Relaxed structures: F-43m ZnTe(110) on Pnma SrV2O6(001)

4 cells of ZnTe(110) on 3 of SrV2O6(001), with [1-11] along [1-10]; the film is strained by +3.8% and −2.8% in the plane and +0.0% along its normal. The learned potential PET-MAD placed the film on the substrate, for up to three pairs of terminations. DFT then relaxed up to 6 Å on each side of the interface, with the rest of the substrate held and the rest of the film rigid, and the same atoms of each slab alone.

The interface (108 O, 18 Sr, 36 Te, 36 V and 36 Zn atoms), relaxed in r2SCAN+rVV10:
234
Lattice="3.6458 9.6631 0 -10.9373 0 0 0 0 51.2" pbc="T T F"
O -6.378 5.756 6.658
O -2.732 5.756 6.658
O 0.914 5.756 6.658
O -4.557 7.846 7.057
O -0.911 7.846 7.057
O 2.735 7.846 7.057
O -8.2 1.723 7.425
O -4.554 1.723 7.425
O -0.908 1.723 7.425
V -6.378 7.253 7.367
V -2.732 7.253 7.367
V 0.914 7.253 7.367
O -6.38 9.375 7.39
O -2.734 9.375 7.39
O 0.912 9.375 7.39
V -8.197 0.059 7.808
V -4.551 0.059 7.808
V -0.906 0.059 7.808
Sr -6.381 3.503 7.848
Sr -2.735 3.503 7.848
Sr 0.911 3.503 7.848
O -6.378 6.96 8.957
O -2.732 6.96 8.957
O 0.914 6.96 8.957
O -8.201 4.526 9.313
O -4.555 4.526 9.313
O -0.909 4.526 9.313
O -4.553 9.489 9.441
O -0.907 9.489 9.441
O 2.739 9.489 9.441
O -10.023 2.119 9.859
O -6.377 2.119 9.859
O -2.731 2.119 9.859
V -8.204 4.864 10.93
V -4.558 4.864 10.93
V -0.912 4.864 10.93
Sr -6.379 8.419 10.964
Sr -2.733 8.419 10.964
Sr 0.913 8.419 10.964
O -8.201 6.506 11.166
O -4.555 6.506 11.166
O -0.909 6.506 11.166
V -6.381 2.475 11.428
V -2.736 2.475 11.428
V 0.91 2.475 11.428
O -6.379 4.525 11.396
O -2.734 4.525 11.396
O 0.912 4.525 11.396
O -8.202 2.96 11.714
O -4.557 2.96 11.714
O -0.911 2.96 11.714
O -10.026 0.998 12.236
O -6.38 0.998 12.236
O -2.734 0.998 12.236
O -4.557 8.665 12.794
O -0.911 8.665 12.794
O 2.734 8.665 12.794
O -6.38 6.711 13.34
O -2.734 6.711 13.34
O 0.911 6.711 13.34
O -8.203 5.145 13.631
O -4.557 5.145 13.631
O -0.911 5.145 13.631
V -8.203 7.193 13.629
V -4.557 7.193 13.629
V -0.911 7.193 13.629
O -6.38 3.147 13.843
O -2.734 3.147 13.843
O 0.911 3.147 13.843
Sr -8.203 1.269 14.033
Sr -4.557 1.269 14.033
Sr -0.911 1.269 14.033
V -6.38 4.801 14.097
V -2.734 4.801 14.097
V 0.911 4.801 14.097
O -4.557 7.565 15.205
O -0.911 7.565 15.205
O 2.734 7.565 15.205
O -10.026 0.264 15.576
O -6.38 0.264 15.576
O -2.734 0.264 15.576
O -6.38 5.096 15.722
O -2.734 5.096 15.722
O 0.911 5.096 15.722
O -8.203 2.733 16.093
O -4.557 2.733 16.093
O -0.911 2.733 16.093
V -6.38 9.632 17.201
V -2.734 9.632 17.201
V 0.911 9.632 17.201
Sr -8.203 6.101 17.265
Sr -4.557 6.101 17.265
Sr -0.911 6.101 17.265
O -6.38 7.979 17.456
O -2.734 7.979 17.456
O 0.911 7.979 17.456
O -8.203 0.314 17.667
O -4.557 0.314 17.667
O -0.911 0.314 17.667
V -8.203 2.361 17.669
V -4.557 2.361 17.669
V -0.911 2.361 17.669
O -10.026 1.88 17.958
O -6.38 1.88 17.958
O -2.734 1.88 17.958
O -8.203 3.834 18.504
O -4.557 3.834 18.504
O -0.911 3.834 18.504
O -6.38 5.83 19.062
O -2.734 5.83 19.062
O 0.911 5.83 19.062
O -4.556 7.779 19.612
O -0.91 7.782 19.614
O 2.735 7.792 19.593
V -6.383 7.297 19.884
V -2.734 7.3 19.9
V 0.917 7.301 19.881
O -6.372 9.349 19.925
O -2.735 9.334 19.932
O 0.909 9.354 19.921
O -4.594 1.657 20.147
O -0.896 1.669 20.131
O -8.179 1.658 20.163
Sr -2.731 3.628 20.252
Sr 0.914 3.577 20.319
V -8.203 0.015 20.406
V -4.552 0.019 20.405
V -0.911 0.032 20.387
Sr -6.377 3.536 20.383
O 0.936 6.928 21.447
O -6.398 6.927 21.45
O -2.736 6.948 21.471
O -8.199 4.623 21.825
O -4.557 4.653 21.789
O -0.895 4.705 21.779
O -4.554 9.346 22.026
O -0.906 9.352 22.026
O 2.737 9.371 22.004
O -2.786 2.228 22.184
O -9.959 2.16 22.351
O -6.379 1.933 22.56
V -4.522 4.894 23.42
V -0.906 4.915 23.409
V -8.231 4.87 23.455
Sr -6.383 8.299 23.475
Sr -2.736 8.339 23.527
Sr 0.928 8.252 23.489
V -2.716 2.434 23.779
O -6.358 4.481 23.848
O -2.716 4.588 23.83
O -8.167 6.528 23.82
O -4.587 6.545 23.779
O -0.913 6.571 23.811
V -10.019 2.4 23.947
O 0.908 4.577 23.858
V -6.358 2.514 24.061
O -0.922 3.008 24.113
O -4.502 3.044 24.245
O -8.208 3.051 24.291
O -2.652 0.895 24.353
O -10.006 0.88 24.6
O -6.319 1.177 25.137
Te -7.004 5.541 27.048
Te -3.386 7.924 27.009
Zn -6.002 0.717 27.057
Te 0.323 3.145 27.123
Te -3.349 0.57 27.18
Zn -2.184 2.803 27.697
Zn 1.467 5.344 27.787
Zn -5.861 7.736 27.756
Te -7.02 1.948 29.215
Zn -9.675 2.032 29.297
Zn -6.131 4.412 29.273
Te -3.431 4.4 29.328
Zn -2.475 6.855 29.251
Te 0.198 6.842 29.437
Te -7.086 9.274 29.407
Zn 1.133 9.289 29.422
Zn -6.119 0.819 31.444
Zn -2.432 3.243 31.495
Te 0.25 3.17 31.485
Te -7.045 5.588 31.476
Zn 1.215 5.601 31.539
Zn -6.079 8.038 31.515
Te -3.403 8.016 31.462
Te -3.435 0.815 31.554
Zn -9.736 2.008 33.646
Te -7.056 1.985 33.645
Zn -6.09 4.424 33.646
Te -3.41 4.401 33.645
Zn -2.444 6.84 33.646
Te 0.235 6.817 33.645
Te -7.056 9.232 33.645
Zn 1.202 9.255 33.646
Zn -6.09 0.8 35.797
Te -3.41 0.777 35.797
Zn -2.444 3.216 35.797
Te 0.235 3.193 35.797
Te -7.056 5.609 35.797
Zn 1.202 5.632 35.797
Zn -6.09 8.047 35.797
Te -3.41 8.024 35.797
Zn -9.736 2.008 37.949
Te -7.056 1.985 37.948
Zn -6.09 4.424 37.949
Te -3.41 4.401 37.948
Zn -2.444 6.84 37.949
Te 0.235 6.817 37.948
Te -7.056 9.232 37.948
Zn 1.202 9.255 37.949
Zn -6.075 0.796 40.07
Te -3.398 0.769 40.109
Zn -2.43 3.212 40.07
Te 0.248 3.185 40.109
Te -7.044 5.601 40.109
Zn 1.216 5.628 40.07
Zn -6.075 8.043 40.07
Te -3.398 8.017 40.109
Te -7.051 1.993 42.216
Te -3.405 4.409 42.216
Te 0.241 6.825 42.216
Te -7.051 9.24 42.216
Zn -9.735 2.022 42.311
Zn -6.089 4.438 42.311
Zn -2.444 6.853 42.311
Zn 1.202 9.269 42.311
Zn -5.782 0.439 43.852
Zn -2.136 2.855 43.852
Zn 1.51 5.27 43.852
Zn -5.782 7.686 43.852
Te -3.296 0.656 44.569
Te 0.35 3.072 44.569
Te -6.941 5.488 44.569
Te -3.295 7.904 44.569

The strained slab of F-43m ZnTe(110) alone (36 Te and 36 Zn atoms), relaxed in r2SCAN+rVV10:
72
Lattice="3.6458 9.6631 0 -10.9373 0 0 0 0 30.72" pbc="T T F"
Te -3.295 0.653 6.588
Te 0.35 3.069 6.587
Te -6.941 5.485 6.588
Te -3.295 7.902 6.588
Zn -5.778 0.435 7.304
Zn -2.134 2.851 7.304
Zn 1.512 5.266 7.304
Zn -5.779 7.681 7.304
Zn -9.732 2.021 8.847
Zn -6.086 4.436 8.847
Zn -2.44 6.851 8.847
Zn 1.206 9.267 8.847
Te -7.047 1.99 8.942
Te -3.401 4.405 8.942
Te 0.246 6.822 8.942
Te -7.046 9.237 8.942
Te -3.393 0.767 11.049
Te 0.252 3.183 11.05
Te -7.041 5.598 11.049
Te -3.394 8.014 11.049
Zn -6.071 0.793 11.088
Zn -2.425 3.209 11.088
Zn 1.22 5.624 11.088
Zn -6.071 8.039 11.088
Zn -9.734 2.007 13.211
Te -7.055 1.984 13.21
Zn -6.088 4.423 13.211
Te -3.409 4.4 13.21
Zn -2.443 6.838 13.211
Te 0.237 6.815 13.21
Te -7.055 9.231 13.21
Zn 1.203 9.254 13.211
Zn -6.088 0.799 15.362
Te -3.409 0.776 15.361
Zn -2.443 3.215 15.362
Te 0.237 3.192 15.361
Te -7.055 5.607 15.361
Zn 1.203 5.63 15.362
Zn -6.088 8.046 15.362
Te -3.409 8.023 15.361
Zn -9.734 2.007 17.513
Te -7.055 1.984 17.512
Zn -6.088 4.423 17.513
Te -3.409 4.4 17.512
Zn -2.443 6.838 17.513
Te 0.237 6.815 17.512
Te -7.055 9.231 17.512
Zn 1.203 9.254 17.513
Zn -6.074 0.795 19.635
Zn -2.428 3.211 19.635
Zn 1.218 5.626 19.635
Zn -6.074 8.042 19.635
Te -3.397 0.768 19.673
Te 0.249 3.184 19.673
Te -7.043 5.6 19.673
Te -3.397 8.015 19.673
Te -7.049 1.992 21.78
Te -3.404 4.408 21.78
Te 0.242 6.823 21.78
Te -7.049 9.239 21.78
Zn -9.734 2.021 21.875
Zn -6.088 4.436 21.875
Zn -2.442 6.852 21.875
Zn 1.204 9.268 21.875
Zn -5.78 0.438 23.417
Zn -2.135 2.853 23.417
Zn 1.511 5.269 23.417
Zn -5.78 7.685 23.417
Te -3.294 0.655 24.133
Te 0.352 3.071 24.133
Te -6.94 5.487 24.133
Te -3.294 7.902 24.133
